Relaxed structures: MgSc2Co

In MgSc2Co, every Co atom was replaced by Ni, Rh or Ir. Each began in the structure of MgSc2Co, and the atoms and the lattice relaxed within its symmetry.

MgSc2Co (P4/mmm), spin-polarized, relaxed in r2SCAN (VASP):
{"group": "P4/mmm", "cell": {"a": 3.194, "c": 7.773}, "sites": [["Co", "1d", 0.5, 0.5, 0.5], ["Mg", "1c", 0.5, 0.5, 0], ["Sc", "2g", 0, 0, 0.305]]}

MgSc2Co (P4/mmm), spin-polarized, relaxed in WC (GPAW):
{"group": "P4/mmm", "cell": {"a": 3.097, "c": 7.922}, "sites": [["Co", "1d", 0.5, 0.5, 0.5], ["Mg", "1c", 0.5, 0.5, 0], ["Sc", "2g", 0, 0, 0.3092]]}

MgSc2Co (P4/mmm), spin-polarized, relaxed in mBEEF (VASP):
{"group": "P4/mmm", "cell": {"a": 3.211, "c": 7.743}, "sites": [["Co", "1d", 0.5, 0.5, 0.5], ["Mg", "1c", 0.5, 0.5, 0], ["Sc", "2g", 0, 0, 0.3033]]}

MgSc2Co (P4/mmm), spin-polarized, relaxed in HSE06 (VASP):
{"group": "P4/mmm", "cell": {"a": 3.238, "c": 7.708}, "sites": [["Co", "1d", 0.5, 0.5, 0.5], ["Mg", "1c", 0.5, 0.5, 0], ["Sc", "2g", 0, 0, 0.3023]]}

MgSc2Co (P4/mmm), spin-polarized, relaxed in LDA (SIESTA):
{"group": "P4/mmm", "cell": {"a": 3.079, "c": 7.608}, "sites": [["Co", "1d", 0.5, 0.5, 0.5], ["Mg", "1c", 0.5, 0.5, 0], ["Sc", "2g", 0, 0, 0.3076]]}

MgSc2Ni (P4/mmm), relaxed in r2SCAN (VASP):
{"group": "P4/mmm", "cell": {"a": 3.162, "c": 7.895}, "sites": [["Mg", "1c", 0.5, 0.5, 0], ["Ni", "1d", 0.5, 0.5, 0.5], ["Sc", "2g", 0, 0, 0.3062]]}

MgSc2Ni (P4/mmm), relaxed in PBEsol (VASP):
{"group": "P4/mmm", "cell": {"a": 3.185, "c": 7.538}, "sites": [["Mg", "1c", 0.5, 0.5, 0], ["Ni", "1d", 0.5, 0.5, 0.5], ["Sc", "2g", 0, 0, 0.3033]]}

MgSc2Ni (P4/mmm), relaxed in mBEEF (VASP):
{"group": "P4/mmm", "cell": {"a": 3.167, "c": 7.911}, "sites": [["Mg", "1c", 0.5, 0.5, 0], ["Ni", "1d", 0.5, 0.5, 0.5], ["Sc", "2g", 0, 0, 0.3055]]}

MgSc2Ni (P4/mmm), relaxed in LDA (SIESTA):
{"group": "P4/mmm", "cell": {"a": 3.146, "c": 7.35}, "sites": [["Mg", "1c", 0.5, 0.5, 0], ["Ni", "1d", 0.5, 0.5, 0.5], ["Sc", "2g", 0, 0, 0.3022]]}

MgSc2Rh (P4/mmm), relaxed in r2SCAN (VASP):
{"group": "P4/mmm", "cell": {"a": 3.275, "c": 7.486}, "sites": [["Mg", "1c", 0.5, 0.5, 0], ["Rh", "1d", 0.5, 0.5, 0.5], ["Sc", "2g", 0, 0, 0.2922]]}

MgSc2Rh (P4/mmm), relaxed in PBEsol (VASP):
{"group": "P4/mmm", "cell": {"a": 3.233, "c": 7.509}, "sites": [["Mg", "1c", 0.5, 0.5, 0], ["Rh", "1d", 0.5, 0.5, 0.5], ["Sc", "2g", 0, 0, 0.2939]]}

MgSc2Rh (P4/mmm), relaxed in mBEEF (VASP):
{"group": "P4/mmm", "cell": {"a": 3.288, "c": 7.403}, "sites": [["Mg", "1c", 0.5, 0.5, 0], ["Rh", "1d", 0.5, 0.5, 0.5], ["Sc", "2g", 0, 0, 0.2895]]}

MgSc2Rh (P4/mmm), relaxed in LDA (SIESTA):
{"group": "P4/mmm", "cell": {"a": 3.195, "c": 7.424}, "sites": [["Mg", "1c", 0.5, 0.5, 0], ["Rh", "1d", 0.5, 0.5, 0.5], ["Sc", "2g", 0, 0, 0.2931]]}

MgSc2Ir (P4/mmm), relaxed in r2SCAN (VASP):
{"group": "P4/mmm", "cell": {"a": 3.138, "c": 8.307}, "sites": [["Ir", "1d", 0.5, 0.5, 0.5], ["Mg", "1c", 0.5, 0.5, 0], ["Sc", "2g", 0, 0, 0.2996]]}

MgSc2Ir (P4/mmm), relaxed in WC (GPAW):
{"group": "P4/mmm", "cell": {"a": 3.116, "c": 8.235}, "sites": [["Ir", "1d", 0.5, 0.5, 0.5], ["Mg", "1c", 0.5, 0.5, 0], ["Sc", "2g", 0, 0, 0.2996]]}

MgSc2Ir (P4/mmm), relaxed in revTPSS (VASP):
{"group": "P4/mmm", "cell": {"a": 3.118, "c": 8.26}, "sites": [["Ir", "1d", 0.5, 0.5, 0.5], ["Mg", "1c", 0.5, 0.5, 0], ["Sc", "2g", 0, 0, 0.2983]]}

MgSc2Ir (P4/mmm), relaxed in mBEEF (VASP):
{"group": "P4/mmm", "cell": {"a": 3.13, "c": 8.308}, "sites": [["Ir", "1d", 0.5, 0.5, 0.5], ["Mg", "1c", 0.5, 0.5, 0], ["Sc", "2g", 0, 0, 0.2999]]}

MgSc2Ir (P4/mmm), relaxed in HSE06 (VASP):
{"group": "P4/mmm", "cell": {"a": 3.105, "c": 8.532}, "sites": [["Ir", "1d", 0.5, 0.5, 0.5], ["Mg", "1c", 0.5, 0.5, 0], ["Sc", "2g", 0, 0, 0.3024]]}

MgSc2Rh (P4/mmm), held on the lattice of MgSc2Co, relaxed in r2SCAN (VASP):
{"group": "P4/mmm", "cell": {"a": 3.194, "c": 7.773}, "sites": [["Mg", "1c", 0.5, 0.5, 0], ["Rh", "1d", 0.5, 0.5, 0.5], ["Sc", "2g", 0, 0, 0.2933]]}

MgSc2Rh (P4/mmm), held on the lattice of MgSc2Co, relaxed in PBEsol (VASP):
{"group": "P4/mmm", "cell": {"a": 3.087, "c": 7.964}, "sites": [["Mg", "1c", 0.5, 0.5, 0], ["Rh", "1d", 0.5, 0.5, 0.5], ["Sc", "2g", 0, 0, 0.2955]]}

MgSc2Rh (P4/mmm), held on the lattice of MgSc2Co, relaxed in mBEEF (VASP):
{"group": "P4/mmm", "cell": {"a": 3.211, "c": 7.742}, "sites": [["Mg", "1c", 0.5, 0.5, 0], ["Rh", "1d", 0.5, 0.5, 0.5], ["Sc", "2g", 0, 0, 0.2926]]}

MgSc2Rh (P4/mmm), held on the lattice of MgSc2Co, relaxed in LDA (SIESTA):
{"group": "P4/mmm", "cell": {"a": 3.079, "c": 7.609}, "sites": [["Mg", "1c", 0.5, 0.5, 0], ["Rh", "1d", 0.5, 0.5, 0.5], ["Sc", "2g", 0, 0, 0.291]]}
